Relaxed point defects in Ga4SiO8 (C2/m)

Each is one defect in a periodic cell, named by the atoms that it adds and removes. Nearby atoms may have rearranged, and its site needn't be the most stable one. Unless it was free, the lattice is the bulk crystal's, which may come from another functional.

One interstitial Cl atom (ClGa24O48Si6, charge -1), loosely relaxed in r2SCAN:
79
Lattice="-6.1473 7.3555 0.0017 5.4975 2.9422 -7.5138 -6.7971 0 -7.5104" pbc="T T T"
O -2.1 4.421 -14.374
O -0.47 2.9 -13.467
Ga -3.315 4.411 -12.97
Ga -3.285 7.347 -12.93
O -4.347 8.805 -12.752
O -4.346 5.894 -12.703
Ga -6.266 5.879 -12.352
Ga -0.098 4.408 -12.325
Ga -6.252 8.813 -12.314
O -2.048 4.418 -11.561
O -2.035 7.366 -11.545
O -8.198 8.809 -11.545
O -6.047 4.422 -10.994
O -6.056 7.357 -10.968
O 0.076 2.931 -10.944
Ga -1.832 2.933 -10.195
Ga -1.831 5.896 -10.184
Ga -7.991 7.329 -10.183
O -3.745 2.94 -9.791
O -3.747 5.907 -9.755
O -9.899 7.311 -9.794
O -3.749 8.875 -9.744
Ga -4.77 1.453 -9.638
Ga -4.776 4.42 -9.62
Ga -4.781 7.39 -9.589
Ga 1.4 3.035 -9.541
O -7.483 2.911 -9.043
O -1.489 4.412 -9.043
O -7.534 5.86 -9.041
O -1.504 7.397 -9.031
O -7.671 8.786 -9.031
O 0.226 2.866 -8.089
O 0.233 5.963 -8.074
O -5.654 1.458 -8.033
O -5.713 4.408 -8.032
O -5.77 7.361 -8.038
Cl 2.376 4.403 -7.775
Si -0.704 1.461 -7.527
Si -6.701 2.931 -7.49
Si -0.768 4.406 -7.496
Si -6.784 5.877 -7.497
Si -12.869 7.365 -7.492
Si -0.697 7.364 -7.516
O -1.777 2.962 -6.966
O -7.805 4.39 -6.975
O -1.786 5.874 -6.971
O -7.845 7.308 -6.977
O -1.695 8.861 -6.981
O 0.062 1.473 -5.982
O -5.942 2.977 -5.951
O 0.046 4.42 -5.982
O -6.004 5.872 -5.971
O 0.058 7.349 -5.958
O -3.743 1.453 -5.471
Ga -2.686 2.918 -5.366
Ga -2.677 5.88 -5.376
Ga -8.819 7.353 -5.405
Ga -2.653 8.828 -5.416
O -3.717 7.363 -5.276
O 2.445 2.933 -5.193
O -3.697 4.408 -5.133
Ga 0.527 2.944 -4.857
Ga -5.603 4.414 -4.779
Ga -5.616 7.356 -4.844
O -1.349 2.965 -4.052
O -7.504 7.321 -4.067
O -1.396 5.873 -4.015
O 0.751 1.463 -3.496
O -5.417 2.941 -3.412
O -5.398 5.879 -3.45
O -3.148 1.477 -2.88
Ga -1.197 1.472 -2.699
Ga -1.17 4.389 -2.655
Ga -7.342 5.911 -2.661
O -3.066 4.367 -2.171
Ga -4.134 5.834 -2.076
Ga -4.086 2.854 -2.008
O -6.857 7.389 -1.533
O -5.105 5.874 -0.516

One interstitial Cl atom (ClGa24O48Si6, charge +1), loosely relaxed in r2SCAN:
79
Lattice="-6.1473 7.3555 0.0017 5.4975 2.9422 -7.5138 -6.7971 0 -7.5104" pbc="T T T"
O -2.492 4.297 -14.432
O -0.605 2.949 -13.473
Ga -3.311 7.361 -12.916
O -4.387 8.822 -12.755
Ga -3.353 4.397 -12.735
O -4.361 5.896 -12.701
Ga -6.268 5.903 -12.297
Ga -6.291 8.826 -12.336
O -2.046 4.416 -11.46
O -2.066 7.364 -11.524
O -8.199 8.821 -11.475
O 0.064 2.951 -11.034
O -6.052 7.357 -10.956
O -6.06 4.415 -10.929
Ga -1.837 5.9 -10.153
Ga -7.97 7.36 -10.161
Ga -1.844 8.825 -10.19
Ga -1.842 2.948 -10.129
Ga 1.401 2.98 -9.805
O -3.737 5.888 -9.696
O -9.869 7.389 -9.661
O -3.761 8.829 -9.739
Ga -4.815 1.484 -9.557
O -3.708 2.929 -9.565
Ga -4.768 4.407 -9.573
Ga -4.81 7.353 -9.553
O -1.366 4.421 -9.016
O -7.568 5.884 -9.031
O -1.417 7.376 -9.033
O -7.343 8.856 -9.026
O 0.679 3.339 -8.099
O -5.848 1.499 -8.004
O -5.78 4.379 -8.022
O 0.405 5.977 -8.035
O -5.771 7.272 -7.976
Si -6.808 2.995 -7.535
Cl 2.422 3.822 -7.529
Si -0.6 4.524 -7.498
Si -6.807 5.837 -7.497
Si -0.656 7.384 -7.497
Si -0.677 10.256 -7.506
Si -6.894 8.663 -7.411
O -1.573 2.876 -7.006
O -7.882 4.428 -6.998
O -1.686 5.885 -6.98
O -7.894 7.337 -6.955
O -1.725 8.817 -6.964
O 0.212 1.474 -6.02
O -6.189 2.927 -5.951
O 0.105 4.441 -5.936
O -6.078 5.861 -5.946
O 0.077 7.365 -5.944
Ga -2.639 2.928 -5.467
O -3.758 1.491 -5.443
Ga -2.661 5.863 -5.413
Ga -8.867 7.362 -5.379
Ga -2.657 8.813 -5.366
O -3.72 4.385 -5.334
O -3.701 7.336 -5.242
O 2.468 2.894 -4.897
Ga -5.622 1.482 -4.849
Ga 0.527 2.946 -4.801
Ga -5.622 4.403 -4.818
Ga -5.59 7.337 -4.825
O -1.367 2.961 -4.082
O -7.539 7.348 -4.064
O -1.411 5.888 -4.018
O -5.422 2.955 -3.49
O -5.387 5.887 -3.459
O 0.721 1.453 -3.44
O -3.131 1.537 -2.678
Ga -1.187 1.474 -2.718
Ga -1.207 4.42 -2.673
O -3.099 4.432 -2.255
Ga -4.146 2.958 -2.114
Ga -4.13 5.907 -2.064
O -0.863 2.923 -1.507
O -6.926 7.361 -1.541
O -5.12 5.912 -0.502

One interstitial Cl atom (ClGa24O48Si6, atomic moments summing to 0.9 μB), loosely relaxed in r2SCAN:
79
Lattice="-6.1473 7.3555 0.0017 5.4975 2.9422 -7.5138 -6.7971 0 -7.5104" pbc="T T T"
O -2.242 4.385 -14.416
O -0.523 2.909 -13.489
Ga -3.339 4.422 -12.876
Ga -3.303 7.337 -12.919
O -4.358 8.806 -12.784
Ga -0.107 4.395 -12.355
O -4.311 5.905 -12.393
Ga -6.27 5.874 -12.315
Ga -6.258 8.802 -12.346
O -8.201 8.802 -11.556
O -2.034 4.398 -11.542
O -2.028 7.358 -11.544
O 0.075 2.916 -10.997
O -6.066 4.388 -10.973
O -6.078 7.359 -10.964
Ga -1.837 2.922 -10.202
Ga -1.85 5.879 -10.188
Ga -7.988 7.34 -10.179
O -3.743 2.929 -9.782
O -9.884 7.335 -9.753
O -3.745 8.821 -9.755
Ga -4.783 1.456 -9.616
Ga 1.348 2.937 -9.619
Ga -4.778 4.408 -9.61
O -3.722 5.877 -9.635
Ga -4.787 7.342 -9.605
O -1.444 4.391 -9.054
O -1.429 7.363 -9.053
O -7.532 2.906 -9.049
O -7.55 5.862 -9.044
O -7.58 8.812 -9.045
O 0.373 2.933 -8.054
O 0.286 5.884 -8.125
O -5.729 1.448 -8.041
O -5.745 4.393 -8.04
O -5.76 7.353 -8.038
Si -6.741 2.953 -7.515
Si -0.714 4.376 -7.512
Cl 2.417 5.146 -7.514
Si -6.796 5.881 -7.504
Si -12.905 7.332 -7.516
Si -0.696 7.36 -7.507
Si -6.803 8.803 -7.521
O -1.709 2.937 -6.987
O -7.826 4.394 -6.971
O -1.724 5.883 -6.987
O -7.84 7.331 -6.989
O -1.692 8.797 -6.98
O 0.097 1.465 -5.983
O -6.009 2.94 -5.975
O 0.077 4.421 -5.977
O -6.02 5.872 -5.981
O 0.14 7.321 -5.997
O -3.731 1.451 -5.39
Ga -2.675 2.918 -5.416
Ga -2.667 5.874 -5.409
Ga -8.813 7.342 -5.422
Ga -2.666 8.821 -5.419
O -3.714 7.349 -5.269
O 2.43 2.93 -5.244
O -3.707 4.4 -5.244
Ga 0.524 2.934 -4.848
Ga -5.611 4.406 -4.827
Ga -5.611 7.343 -4.845
O -1.386 2.938 -4.054
O -7.521 7.325 -4.063
O -1.399 5.875 -4.032
O 0.746 1.454 -3.483
O -5.419 2.932 -3.486
O -5.398 5.881 -3.468
Ga -1.181 1.452 -2.713
Ga -1.177 4.392 -2.67
Ga -7.34 5.885 -2.679
O -3.139 1.424 -2.63
O -3.084 4.398 -2.273
Ga -4.114 2.908 -2.154
Ga -4.136 5.864 -2.093
O -6.942 7.363 -1.516
O -5.113 5.887 -0.533
